Relaxed structures: monolayer BiOCl on Pd(110)

The learned potential PET-MAD placed the sheet on the contact. DFT then relaxed the sheet and the contact's outer planes.

The sheet on a slab of the contact (Bi10Cl10O10Pd42), relaxed in r2SCAN+rVV10:
72
Lattice="3.8515 0 0 0 19.2573 0 0 0 28.2092" pbc="T T F"
Pd 1.926 1.375 7.034
Pd 1.926 4.127 7.034
Pd 1.926 6.878 7.034
Pd 1.926 9.629 7.034
Pd 1.926 12.38 7.034
Pd 1.926 15.131 7.034
Pd 1.926 17.882 7.034
Pd 0 0 8.305
Pd 0 2.751 8.305
Pd 0 5.502 8.305
Pd 0 8.253 8.305
Pd 0 11.004 8.305
Pd 0 13.755 8.305
Pd 0 16.506 8.305
Pd 1.926 1.375 9.737
Pd 1.926 4.127 9.737
Pd 1.926 6.878 9.737
Pd 1.926 9.629 9.737
Pd 1.926 12.38 9.737
Pd 1.926 15.131 9.737
Pd 1.926 17.882 9.737
Pd 0 0 11.118
Pd 0 2.751 11.118
Pd 0 5.502 11.118
Pd 0 8.253 11.118
Pd 0 11.004 11.118
Pd 0 13.755 11.118
Pd 0 16.506 11.118
Pd 1.931 1.38 12.514
Pd 1.927 4.117 12.516
Pd 1.91 6.874 12.523
Pd 1.919 9.646 12.52
Pd 1.931 12.381 12.513
Pd 1.915 15.116 12.521
Pd 1.911 17.894 12.522
Pd 3.846 8.263 13.828
Pd 3.844 16.505 13.813
Pd 0.014 0.002 13.879
Pd 0.038 2.752 13.877
Pd 0.002 5.494 13.852
Pd 0.031 11.003 13.894
Pd 0.026 13.765 13.897
Cl 2.806 0.97 15.907
Cl 2.824 12.5 15.852
Cl 2.796 4.843 15.953
Cl 2.794 8.619 15.967
Cl 2.793 16.392 15.961
Bi 0.875 14.44 17.238
Bi 0.864 2.896 17.276
Bi 0.878 6.733 17.313
Bi 0.87 10.58 17.25
Bi 0.877 18.308 17.271
O 0.885 0.969 18.537
O 2.81 2.891 18.54
O 2.814 10.589 18.516
O 0.889 12.514 18.497
O 2.814 14.438 18.504
O 0.888 16.368 18.519
O 2.81 18.303 18.537
O 0.883 4.81 18.567
O 2.807 6.736 18.578
O 0.886 8.666 18.553
Bi 2.806 0.962 19.811
Bi 2.805 4.809 19.836
Bi 2.807 8.676 19.82
Bi 2.81 12.519 19.777
Bi 2.809 16.363 19.786
Cl 0.886 2.877 21.212
Cl 0.884 6.746 21.215
Cl 0.889 10.614 21.186
Cl 0.89 14.434 21.168
Cl 0.886 18.287 21.185

The sheet on a slab of the contact (Bi10Cl10O10Pd49), relaxed in r2SCAN+rVV10:
79
Lattice="3.8515 0 0 0 19.2573 0 0 0 29.5992" pbc="T T F"
Pd 0 0 7.036
Pd 0 2.751 7.036
Pd 0 5.502 7.036
Pd 0 8.253 7.036
Pd 0 11.004 7.036
Pd 0 13.755 7.036
Pd 0 16.506 7.036
Pd 1.926 1.375 8.317
Pd 1.926 4.127 8.317
Pd 1.926 6.878 8.317
Pd 1.926 9.629 8.317
Pd 1.926 12.38 8.317
Pd 1.926 15.131 8.317
Pd 1.926 17.882 8.317
Pd 0 0 9.743
Pd 0 2.751 9.743
Pd 0 5.502 9.743
Pd 0 8.253 9.743
Pd 0 11.004 9.743
Pd 0 13.755 9.743
Pd 0 16.506 9.743
Pd 1.926 1.375 11.126
Pd 1.926 4.127 11.126
Pd 1.926 6.878 11.126
Pd 1.926 9.629 11.126
Pd 1.926 12.38 11.126
Pd 1.926 15.131 11.126
Pd 1.926 17.882 11.126
Pd 0 0 12.517
Pd 0 2.751 12.517
Pd 0 5.502 12.517
Pd 0 8.253 12.517
Pd 0 11.004 12.517
Pd 0 13.755 12.517
Pd 0 16.506 12.517
Pd 1.931 1.384 13.91
Pd 1.928 4.116 13.913
Pd 1.91 6.873 13.922
Pd 1.92 9.644 13.915
Pd 1.929 12.377 13.908
Pd 1.913 15.115 13.918
Pd 1.911 17.895 13.921
Pd 0.006 8.256 15.247
Pd 0.002 16.507 15.234
Pd 0.022 -0.002 15.287
Pd 0.05 2.756 15.288
Pd 0.013 5.501 15.266
Pd 0.04 10.994 15.296
Pd 0.03 13.765 15.297
Cl 2.716 12.534 17.243
Cl 2.695 0.945 17.288
Cl 2.681 4.855 17.324
Cl 2.678 8.636 17.337
Cl 2.682 16.392 17.342
Bi 0.75 2.896 18.642
Bi 0.758 10.596 18.633
Bi 0.765 14.45 18.643
Bi 0.765 6.743 18.681
Bi 0.766 18.306 18.666
O 0.771 0.972 19.915
O 2.697 2.894 19.905
O 0.77 4.816 19.928
O 2.693 6.745 19.945
O 0.772 8.676 19.925
O 2.701 10.601 19.895
O 0.776 12.523 19.891
O 2.701 14.447 19.907
O 0.775 16.373 19.924
O 2.697 18.303 19.931
Bi 2.693 0.972 21.19
Bi 2.691 4.815 21.198
Bi 2.694 8.68 21.192
Bi 2.697 12.523 21.171
Bi 2.696 16.371 21.189
Cl 0.772 2.89 22.581
Cl 0.77 6.749 22.581
Cl 0.776 10.614 22.568
Cl 0.777 14.436 22.566
Cl 0.773 18.305 22.576
